Relaxed structures: amorphous Fe72B16Hf12

A learned potential made each cell by melting and quenching, and DFT then relaxed it at 0 K.

A cell of the glass, with its volume free (16 B, 72 Fe and 12 Hf atoms), relaxed in r2SCAN:
100
Lattice="10.5941 0 0 0 10.5941 0 0 0 10.5941" pbc="T T T"
B 7.056 0.304 0.255
Fe 6.939 5.095 0.31
B 6.169 7.12 0.313
Fe 4.337 8.144 0.283
Fe 4.474 5.695 0.516
Fe 0.223 8.585 0.807
Fe 8.6 9.68 0.822
Fe 1.306 2.382 0.913
B 0.317 6.17 0.895
Fe 2.204 7.203 0.919
Fe 2.057 10.531 0.918
Hf 8.554 7.02 1.024
Fe 8.58 1.579 1.134
Fe 5.207 3.483 1.252
B 7.413 3.371 1.392
Fe 6.273 9.365 1.601
Fe 6.059 1.352 1.699
Fe 2.962 4.158 1.912
Fe 0.681 4.536 2.018
Fe 10.434 0.083 2.062
Fe 3.541 1.776 2.07
Fe 3.966 9.851 2.201
Fe 5.972 6.982 2.296
Fe 8.935 4.445 2.552
B 4.571 5.249 2.645
Fe 10.094 2.297 2.815
Fe 6.601 4.71 2.77
Fe 3.608 7.287 2.933
B 7.593 8.454 2.938
B 1.509 2.889 3.042
Fe 0.407 6.696 2.996
Fe 9.571 8.636 3.037
Fe 1.466 8.901 2.988
Fe 1.774 0.735 3.266
Fe 7.504 2.335 3.261
Fe 8.1 10.59 3.255
Fe 4.736 3.198 3.7
Fe 5.576 0.59 3.79
Fe 5.832 8.767 4.005
B 3.624 1.065 4.069
Fe 2.914 5.189 4.205
Hf 7.987 6.425 4.225
Fe 3.406 9.488 4.397
B 0.703 2.056 4.504
Fe 5.248 5.935 4.52
B 0.094 8.394 4.718
Fe 10.348 0.071 4.788
Hf 0.175 4.508 4.755
Fe 2.584 2.881 4.876
B 4.117 7.697 5.034
Fe 9.207 2.214 5.103
Fe 1.852 7.24 5.08
B 1.487 9.395 5.098
Fe 8.581 8.778 5.282
Hf 6.874 3.602 5.354
Fe 2.298 0.658 5.754
Fe 4.594 1.765 5.771
Hf 7.275 0.472 5.892
Fe 4.384 4.115 6.105
Fe 10.034 6.861 6.06
Fe 5.929 7.895 6.233
Fe 4.936 10.071 6.151
Fe 0.612 2.527 6.532
B 7.964 7.022 6.594
Fe 8.663 5.005 6.704
Fe 3.916 6.451 6.687
Fe 2.891 8.804 6.692
Fe 2.109 4.721 6.756
Fe 6.325 5.675 6.769
Fe 0.332 8.962 6.865
Fe 9.469 0.15 7.154
Fe 1.355 6.852 7.536
Fe 2.89 2.584 7.628
Fe 7.67 8.783 7.604
Fe 1.137 0.516 7.755
Hf 8.828 2.544 7.868
Fe 3.669 0.363 7.957
Hf 5.642 2.251 8.024
Fe 10.572 4.835 7.978
B 5.957 10.279 8.037
Fe 4.287 4.715 8.444
Fe 4.703 8.709 8.41
Fe 7.133 4.439 8.617
Fe 8.399 6.516 8.681
Fe 7.699 0.346 8.95
Fe 0.902 2.754 8.969
Fe 5.825 6.635 8.954
Fe 3.276 6.846 8.986
Fe 9.475 8.837 9.17
Hf 1.98 9.075 9.309
B 2.229 1.097 9.53
Fe 0.107 6.809 9.588
Fe 6.759 8.871 9.828
B 5.493 3.945 9.88
Hf 10.357 0.631 9.988
Hf 1.909 4.849 9.992
Fe 3.636 2.759 10.131
Fe 6.979 2.414 10.203
Hf 4.664 0.224 10.314
Hf 9.494 4.104 10.507

A cell of the glass, with its volume free (16 B, 72 Fe and 12 Hf atoms), relaxed in r2SCAN:
100
Lattice="10.6016 0 0 0 10.6016 0 0 0 10.6016" pbc="T T T"
Fe 6.451 0.155 0.079
Fe 3.685 6.241 0.111
Fe 4.933 8.576 0.128
Fe 9.274 1.076 0.195
Hf 6.963 3.106 0.276
Fe 1.343 5.532 0.549
Hf 9.685 3.989 0.593
Fe 4.869 1.975 0.944
B 8.177 10.028 1.059
Fe 2.63 0.85 1.183
Fe 0.742 9.791 1.178
B 5.635 6.948 1.332
Fe 7.623 6.393 1.397
B 0.732 7.479 1.517
Fe 9.321 8.302 1.488
Fe 5.458 4.848 1.611
Hf 2.814 3.744 1.711
Fe 2.642 8.277 1.725
Fe 4.597 10.244 1.886
Fe 0.445 1.507 2.003
Fe 9.965 6.069 2.026
B 4.76 8.133 2.123
Fe 6.931 0.81 2.268
Fe 6.795 8.912 2.303
Fe 8.733 2.355 2.413
Fe 3.832 6.3 2.819
Fe 9.275 10.38 2.802
Fe 8.081 4.733 2.942
Fe 0.222 3.697 3.033
Fe 1.562 6.151 2.966
Fe 6.355 3.034 3.09
Fe 4.04 1.972 3.363
Fe 0.389 8.305 3.414
Fe 8.667 7.368 3.517
Hf 2.408 10.33 3.647
B 2.422 7.822 3.798
B 10.058 1.674 3.878
Hf 6.238 6.713 3.915
Fe 4.295 8.587 3.969
Fe 4.669 4.391 4.073
Fe 5.425 0.206 4.21
Fe 10.307 5.538 4.381
Fe 1.596 2.103 4.467
Fe 2.279 4.44 4.494
Fe 8.006 1.136 4.584
Fe 7.757 9.358 4.648
Fe 8.87 3.412 4.659
Fe 10.543 10.397 4.808
B 8.36 5.631 4.968
B 3.492 2.964 5.117
B 5.807 9.066 5.21
Fe 5.762 2.329 5.432
B 0.466 3.838 5.355
Fe 6.672 4.539 5.557
Fe 1.738 8.61 5.615
Hf 3.503 6.558 5.692
Hf 9.775 7.679 5.794
Fe 3.688 1.182 5.935
Fe 10.252 2.025 5.968
Fe 3.969 9.5 6.236
Fe 1.144 5.629 6.368
Fe 6.416 0.022 6.555
Fe 1.481 0.305 6.578
Fe 4.334 4.032 6.611
Fe 9.039 0.089 6.672
Fe 7.87 2.335 6.743
Fe 9.5 4.62 6.661
Fe 5.8 7.84 6.758
Fe 7.603 6.212 6.945
Hf 1.945 2.97 7.391
B 1.601 7.495 7.384
Fe 0.11 9.223 7.673
Fe 4.924 5.906 7.786
B 2.146 9.191 7.849
Fe 6.499 4.145 7.901
Fe 10.203 6.609 8.026
Hf 7.987 8.624 8.077
Fe 3.405 0.231 8.17
Hf 5.383 1.892 8.317
Fe 2.574 5.699 8.394
Fe 3.729 7.906 8.399
Fe 9.892 2.251 8.516
B 9.663 0.132 8.649
B 7.79 2.688 8.714
Fe 5.521 9.575 8.666
Fe 7.731 0.668 8.767
Fe 8.629 4.55 8.846
Fe 0.439 4.658 9.011
Fe 1.03 0.278 9.319
Fe 4.489 4.124 9.674
Hf 6.392 6.242 9.691
Fe 3.168 2.072 9.825
B 2.391 4.12 9.799
Hf 1.179 7.771 9.762
Fe 9.172 6.641 10.132
Fe 9.527 9.38 10.094
B 4.46 0.332 10.233
Fe 2.916 9.63 10.158
Fe 1.025 2.592 10.383
Fe 7.301 8.483 10.598

A cell of the glass, with its volume free (16 B, 72 Fe and 12 Hf atoms), relaxed in r2SCAN:
100
Lattice="10.5898 0 0 0 10.5898 0 0 0 10.5898" pbc="T T T"
B 6.34 9.507 0.025
Hf 10.178 3.346 0.055
B 8.086 4.829 0.312
Fe 8.76 0.934 0.42
Fe 9.642 6.166 0.535
Fe 10.389 9.507 0.604
Hf 4.762 2.123 0.891
Fe 4.546 9.874 1.092
Fe 2.05 2.402 1.243
Fe 4.145 5.603 1.299
Fe 3.089 7.823 1.314
Fe 2.186 10.586 1.389
Hf 8.093 8.465 1.507
Hf 1.471 5.459 1.575
Fe 10.525 1.181 1.728
Fe 6.812 0.209 1.807
B 5.547 4.17 1.915
Fe 6.935 5.87 1.901
B 1.341 8.585 1.879
Hf 7.866 3.035 1.999
B 8.721 0.625 2.531
Fe 0.302 3.302 2.688
Fe 3.311 3.879 2.734
Fe 9.429 5.194 2.685
Fe 10.29 7.479 2.726
Hf 5.438 7.852 3.139
B 1.37 1.154 3.162
Fe 2.939 9.362 3.246
Fe 0.248 9.826 3.173
Fe 5.461 2.661 3.368
Fe 3.427 1.415 3.523
Fe 5.307 10.555 3.547
Fe 3.121 6.633 3.612
Fe 5.123 5.117 3.651
Fe 8.19 6.941 3.816
Fe 7.326 1.495 4.013
Fe 10.007 1.334 4.107
Fe 1.158 5.314 4.271
Hf 8.079 9.638 4.288
Fe 1.691 2.853 4.434
B 6.592 6.127 4.612
B 9.991 6.277 4.647
Fe 1.12 7.98 4.586
B 3.843 3.165 4.755
B 3.3 4.86 4.795
B 3.925 0.102 5.049
Hf 9.534 3.798 5.008
Fe 6.802 4.016 4.973
Fe 1.794 0.115 5.066
Fe 3.787 8.576 5.281
Fe 5.365 1.733 5.662
Fe 9.479 7.98 5.742
Fe 4.908 6.231 5.768
Fe 5.904 9.97 5.895
Fe 2.617 6.567 6.038
Fe 6.798 7.762 6.01
Fe 10.277 10.223 6.05
Fe 8.281 1.484 6.095
Fe 8.148 5.746 6.151
Fe 0.394 1.942 6.338
Fe 2.995 1.881 6.355
Fe 4.677 3.98 6.53
Hf 1.818 4.278 6.767
Fe 1.79 8.771 6.777
Fe 10.561 6.21 6.866
Fe 8.157 9.713 7.037
Fe 3.791 10.366 7.115
Fe 7.323 3.541 7.267
Fe 4.284 7.846 7.561
Fe 9.888 3.657 7.707
Fe 1.453 0.353 7.762
Fe 6.526 1.016 7.75
B 4.508 1.686 7.757
Fe 6.305 5.963 8.014
Fe 8.504 7.481 7.986
B 3.461 3.137 8.182
Fe 1.89 6.948 8.284
Fe 6.389 8.766 8.345
Hf 9.373 1.131 8.433
Fe 10.514 8.966 8.362
Fe 3.909 5.41 8.519
Fe 1.326 2.637 8.676
Fe 5.367 3.112 8.935
Fe 8.732 5.224 8.869
B 10.331 6.797 8.948
Fe 4.889 10.349 9.218
Fe 3.157 1.374 9.435
Fe 0.923 5.162 9.389
Fe 7.662 3.059 9.646
Hf 2.562 9.201 9.557
Fe 8.235 9.538 9.639
B 9.448 7.944 9.967
Fe 0.823 0.776 10.127
Fe 6.695 0.887 10.109
Fe 7.556 6.834 10.142
Fe 2.981 4.004 10.225
B 2.756 6.4 10.246
Hf 5.091 7.417 10.276
Fe 6.036 4.735 10.506
Fe 0.889 7.508 10.586

A cell of the glass, with its volume free (16 B, 72 Fe and 12 Hf atoms), relaxed in r2SCAN:
100
Lattice="10.6139 0 0 0 10.6139 0 0 0 10.6139" pbc="T T T"
Fe 2.905 9.686 0.219
Fe 0.964 2.643 0.32
Fe 5.3 3.832 0.549
Hf 2.755 4.75 0.496
Fe 7.888 3.084 0.717
Fe 7.065 5.483 0.686
Fe 2.155 7.401 0.668
Hf 4.915 7.464 0.75
B 10.521 0.784 0.992
Fe 3.538 2.087 1.004
Fe 6.996 9.565 1.076
Fe 9.924 4.491 1.218
Fe 0.542 9.296 1.181
B 8.91 6.419 1.252
B 9.93 2.378 1.53
Fe 8.559 0.793 1.619
B 3.907 0.173 1.681
Fe 9.112 8.446 1.948
Fe 1.792 0.673 1.96
Hf 6.098 1.538 2.139
B 6.772 3.95 2.192
Fe 6.969 7.533 2.523
Fe 5.465 5.48 2.595
Fe 3.087 6.022 2.721
Hf 0.424 6.551 2.666
Fe 5.262 9.599 2.746
Hf 2.668 8.907 2.843
Hf 1.489 3.274 2.86
Fe 4.296 3.401 2.874
Fe 8.203 5.408 2.943
Fe 8.732 3.027 3.019
Fe 10.27 0.77 3.144
Fe 7.712 9.917 3.384
Fe 3.78 1.047 3.578
B 10.066 4.526 3.603
Fe 4.762 7.49 3.767
Fe 0.066 9.169 3.891
B 5.775 0.245 4.277
Fe 6.744 3.906 4.284
Fe 8.75 7.469 4.313
Fe 7.811 1.405 4.485
Fe 1.69 0.435 4.65
Fe 6.602 6.323 4.723
Fe 2.706 7.135 4.845
Fe 1.129 5.045 4.928
Hf 4.145 4.911 4.98
Fe 6.335 8.831 5.055
B 10.317 0.203 5.216
Fe 5.292 2.272 5.159
Fe 2.649 2.607 5.187
Hf 10.329 2.624 5.183
B 1.836 8.988 5.167
Fe 3.961 9.582 5.23
Fe 0.496 7.305 5.418
Fe 8.8 9.362 5.576
Hf 9.018 5.22 5.923
Fe 6.427 0.457 6.186
Fe 7.411 2.896 6.46
B 9.424 7.568 6.538
Fe 8.942 0.782 6.578
Fe 3.818 1.075 6.594
Fe 4.792 7.199 6.554
Fe 0.391 9.403 6.648
Fe 7.368 7.564 6.733
Fe 6.302 5.21 6.805
Fe 2.465 5.793 6.889
Fe 1.176 1.226 6.966
Fe 2.533 8.271 7.036
Fe 1.582 3.591 7.056
B 7.466 9.697 7.208
Fe 4.517 3.664 7.349
B 5.692 1.948 7.454
Fe 5.194 9.579 7.513
Fe 9.538 2.753 7.691
Fe 0.355 6.963 7.765
Fe 2.677 10.299 8.183
Fe 9.071 8.703 8.284
Fe 10.196 0.264 8.437
Fe 7.499 1.055 8.403
Fe 8.618 6.333 8.412
B 2.793 4.601 8.546
B 0.594 2.204 8.797
Fe 6.164 7.067 8.764
Hf 7.329 4.043 8.924
Hf 3.033 2.269 9.051
Fe 2.334 6.566 9.105
Fe 3.94 8.298 9.054
Hf 0.259 4.593 9.18
Fe 4.666 5.291 9.166
Fe 1.06 8.824 9.235
Fe 6.875 9.433 9.262
Fe 5.734 2.065 9.664
Fe 9.407 1.905 10.011
Fe 1.174 0.505 10.053
B 8.916 5.562 10.317
Fe 9.17 9.919 10.396
B 7.291 0.77 10.546
Fe 10.396 7.221 10.492
Fe 7.891 7.605 10.458
Fe 5.071 10.536 10.474
